Relaxed structures: Fm-3m LiF(100) on F-43m CdS(110)

6 cells of LiF(100) on 2 of CdS(110), with [011] along [001]; the film is strained by +4.5% and −1.5% in the plane and −0.8% along its normal. The learned potential PET-MAD placed the film on the substrate, for up to three pairs of terminations. DFT then relaxed up to 6 Å on each side of the interface, with the rest of the substrate held and the rest of the film rigid, and the same atoms of each slab alone.

The interface (22 Cd, 54 F, 54 Li and 22 S atoms), relaxed in r2SCAN+rVV10:
152
Lattice="0 5.862 0 -8.2902 0 0 0 0 53.76" pbc="T T F"
S -6.21 1.59 7.226
S -2.065 1.59 7.226
Cd -8.283 0.443 7.875
Cd -4.138 0.443 7.875
Cd -6.213 2.965 9.323
Cd -2.067 2.965 9.323
S -8.285 4.418 9.492
S -4.14 4.418 9.492
S -6.214 1.511 11.463
S -2.069 1.511 11.463
Cd -8.287 0.048 11.557
Cd -4.142 0.048 11.557
Cd -6.218 2.931 13.568
Cd -2.072 2.931 13.568
S -4.145 4.396 13.568
S 0 4.396 13.568
Cd -4.145 0 15.64
Cd 0 0 15.64
S -6.218 1.466 15.64
S -2.072 1.466 15.64
Cd -6.218 2.931 17.713
Cd -2.072 2.931 17.713
S -4.145 4.396 17.713
S 0 4.396 17.713
Cd -4.145 0 19.785
Cd 0 0 19.785
S -6.218 1.466 19.785
S -2.072 1.466 19.785
Cd -6.218 2.931 21.858
Cd -2.072 2.931 21.858
S -4.145 4.396 21.858
S 0 4.396 21.858
Cd -0.016 0.01 23.895
S -6.228 1.462 23.921
S -2.091 1.465 23.922
Cd -4.158 5.86 23.924
S -0.028 4.328 25.925
Cd -6.202 2.915 26.016
Cd -2.145 2.912 26.024
S -4.173 4.41 26.018
Cd -0.035 0.311 27.571
Cd -4.186 0.216 27.908
S -6.268 1.537 28.099
S -2.096 1.528 28.104
F -4.213 5.622 30.326
Li -5.679 1.399 30.674
Li -2.76 1.397 30.679
F -4.218 2.773 30.727
F -7.003 5.703 30.75
Li -0.079 1.363 30.82
F -7.012 2.834 30.848
Li -5.63 4.22 30.756
Li -2.81 4.218 30.761
F -1.436 5.702 30.759
F -1.43 2.835 30.854
Li -0.077 4.252 30.872
F -5.582 1.296 32.691
F -2.858 1.297 32.694
Li -6.986 2.794 32.746
Li -4.222 2.772 32.678
Li -1.46 2.794 32.75
F -5.575 4.282 32.712
F -2.866 4.282 32.715
Li -6.978 5.727 32.711
Li -1.464 5.726 32.714
F -0.075 1.321 32.758
F -0.074 4.274 32.786
Li -4.221 5.726 32.768
Li -5.603 1.323 34.694
Li -2.842 1.323 34.696
Li -0.076 1.315 34.702
F -6.974 2.788 34.698
F -4.221 2.784 34.684
F -1.468 2.788 34.699
Li -5.601 4.253 34.694
Li -2.844 4.253 34.695
Li -0.077 4.266 34.707
F -6.974 5.725 34.704
F -4.221 5.723 34.705
F -1.467 5.724 34.705
F -5.604 1.323 36.669
F -2.841 1.323 36.669
F -0.077 1.323 36.669
Li -6.986 2.788 36.669
Li -4.222 2.788 36.669
Li -1.459 2.788 36.669
F -5.604 4.254 36.669
F -2.841 4.254 36.669
F -0.077 4.254 36.669
Li -6.986 5.719 36.669
Li -4.222 5.719 36.669
Li -1.459 5.719 36.669
Li -5.604 1.323 38.636
Li -2.841 1.323 38.636
Li -0.077 1.323 38.636
F -6.986 2.788 38.636
F -4.222 2.788 38.636
F -1.459 2.788 38.636
Li -5.604 4.254 38.636
Li -2.841 4.254 38.636
Li -0.077 4.254 38.636
F -6.986 5.719 38.636
F -4.222 5.719 38.636
F -1.459 5.719 38.636
F -5.604 1.323 40.602
F -2.841 1.323 40.602
F -0.077 1.323 40.602
Li -6.986 2.788 40.602
Li -4.222 2.788 40.602
Li -1.459 2.788 40.602
F -5.604 4.254 40.602
F -2.841 4.254 40.602
F -0.077 4.254 40.602
Li -6.986 5.719 40.602
Li -4.222 5.719 40.602
Li -1.459 5.719 40.602
Li -5.604 1.323 42.569
Li -2.841 1.323 42.569
Li -0.077 1.323 42.569
F -6.986 2.788 42.569
F -4.222 2.788 42.569
F -1.459 2.788 42.569
Li -5.604 4.254 42.569
Li -2.841 4.254 42.569
Li -0.077 4.254 42.569
F -6.986 5.719 42.569
F -4.222 5.719 42.569
F -1.459 5.719 42.569
F -5.601 1.321 44.539
F -2.838 1.321 44.539
F -0.074 1.321 44.539
Li -6.98 2.791 44.55
Li -4.216 2.791 44.55
Li -1.453 2.791 44.55
F -5.601 4.253 44.539
F -2.838 4.253 44.539
F -0.074 4.253 44.539
Li -6.98 5.722 44.55
Li -4.216 5.722 44.55
Li -1.453 5.722 44.55
Li -5.602 1.321 46.468
Li -2.838 1.321 46.468
Li -0.075 1.321 46.468
F -6.981 2.787 46.549
F -4.218 2.787 46.549
F -1.454 2.787 46.549
Li -5.602 4.252 46.468
Li -2.838 4.252 46.468
Li -0.075 4.252 46.468
F -6.981 5.718 46.549
F -4.218 5.718 46.549
F -1.454 5.718 46.549

The strained slab of Fm-3m LiF(100) alone (54 F and 54 Li atoms), relaxed in r2SCAN+rVV10:
108
Lattice="0 5.862 0 -8.2902 0 0 0 0 30.24" pbc="T T F"
F -6.986 2.779 7.224
F -4.223 2.778 7.224
F -1.459 2.778 7.224
F -6.986 5.71 7.224
F -4.223 5.709 7.224
F -1.459 5.709 7.224
Li -5.605 1.312 7.284
Li -2.842 1.311 7.284
Li -0.079 1.312 7.282
Li -5.605 4.243 7.283
Li -2.842 4.242 7.284
Li -0.078 4.243 7.283
F -5.605 1.313 9.218
F -2.841 1.313 9.218
F -0.078 1.313 9.218
Li -6.989 2.779 9.206
Li -4.225 2.777 9.205
Li -1.461 2.777 9.207
F -5.605 4.244 9.218
F -2.841 4.244 9.218
F -0.078 4.244 9.218
Li -6.988 5.71 9.205
Li -4.225 5.707 9.206
Li -1.462 5.708 9.205
Li -5.608 1.313 11.186
Li -2.845 1.313 11.187
Li -0.081 1.313 11.186
F -6.987 2.779 11.186
F -4.224 2.779 11.186
F -1.461 2.779 11.186
Li -5.608 4.244 11.186
Li -2.844 4.243 11.186
Li -0.08 4.245 11.186
F -6.987 5.71 11.186
F -4.224 5.71 11.186
F -1.46 5.71 11.186
F -5.607 1.314 13.156
F -2.844 1.314 13.156
F -0.08 1.314 13.156
Li -6.989 2.78 13.156
Li -4.225 2.78 13.156
Li -1.462 2.78 13.156
F -5.607 4.245 13.156
F -2.844 4.245 13.156
F -0.08 4.245 13.156
Li -6.989 5.711 13.156
Li -4.225 5.711 13.156
Li -1.462 5.711 13.156
Li -5.607 1.314 15.123
Li -2.844 1.314 15.123
Li -0.08 1.314 15.123
F -6.989 2.78 15.123
F -4.225 2.78 15.123
F -1.462 2.78 15.123
Li -5.607 4.245 15.123
Li -2.844 4.245 15.123
Li -0.08 4.245 15.123
F -6.989 5.711 15.123
F -4.225 5.711 15.123
F -1.462 5.711 15.123
F -5.607 1.314 17.089
F -2.844 1.314 17.089
F -0.08 1.314 17.089
Li -6.989 2.78 17.089
Li -4.225 2.78 17.089
Li -1.462 2.78 17.089
F -5.607 4.245 17.089
F -2.844 4.245 17.089
F -0.08 4.245 17.089
Li -6.989 5.711 17.089
Li -4.225 5.711 17.089
Li -1.462 5.711 17.089
Li -5.607 1.314 19.056
Li -2.844 1.314 19.056
Li -0.08 1.314 19.056
F -6.989 2.78 19.056
F -4.225 2.78 19.056
F -1.462 2.78 19.056
Li -5.607 4.245 19.056
Li -2.844 4.245 19.056
Li -0.08 4.245 19.056
F -6.989 5.711 19.056
F -4.225 5.711 19.056
F -1.462 5.711 19.056
F -5.604 1.313 21.026
F -2.841 1.313 21.026
F -0.077 1.313 21.026
Li -6.983 2.782 21.037
Li -4.22 2.782 21.037
Li -1.456 2.782 21.037
F -5.604 4.244 21.026
F -2.841 4.244 21.026
F -0.077 4.244 21.026
Li -6.983 5.713 21.037
Li -4.22 5.713 21.037
Li -1.456 5.713 21.037
Li -5.605 1.313 22.955
Li -2.841 1.313 22.955
Li -0.078 1.313 22.955
F -6.984 2.779 23.036
F -4.221 2.779 23.036
F -1.458 2.779 23.036
Li -5.605 4.244 22.955
Li -2.841 4.244 22.955
Li -0.078 4.244 22.955
F -6.984 5.71 23.036
F -4.221 5.71 23.036
F -1.458 5.71 23.036
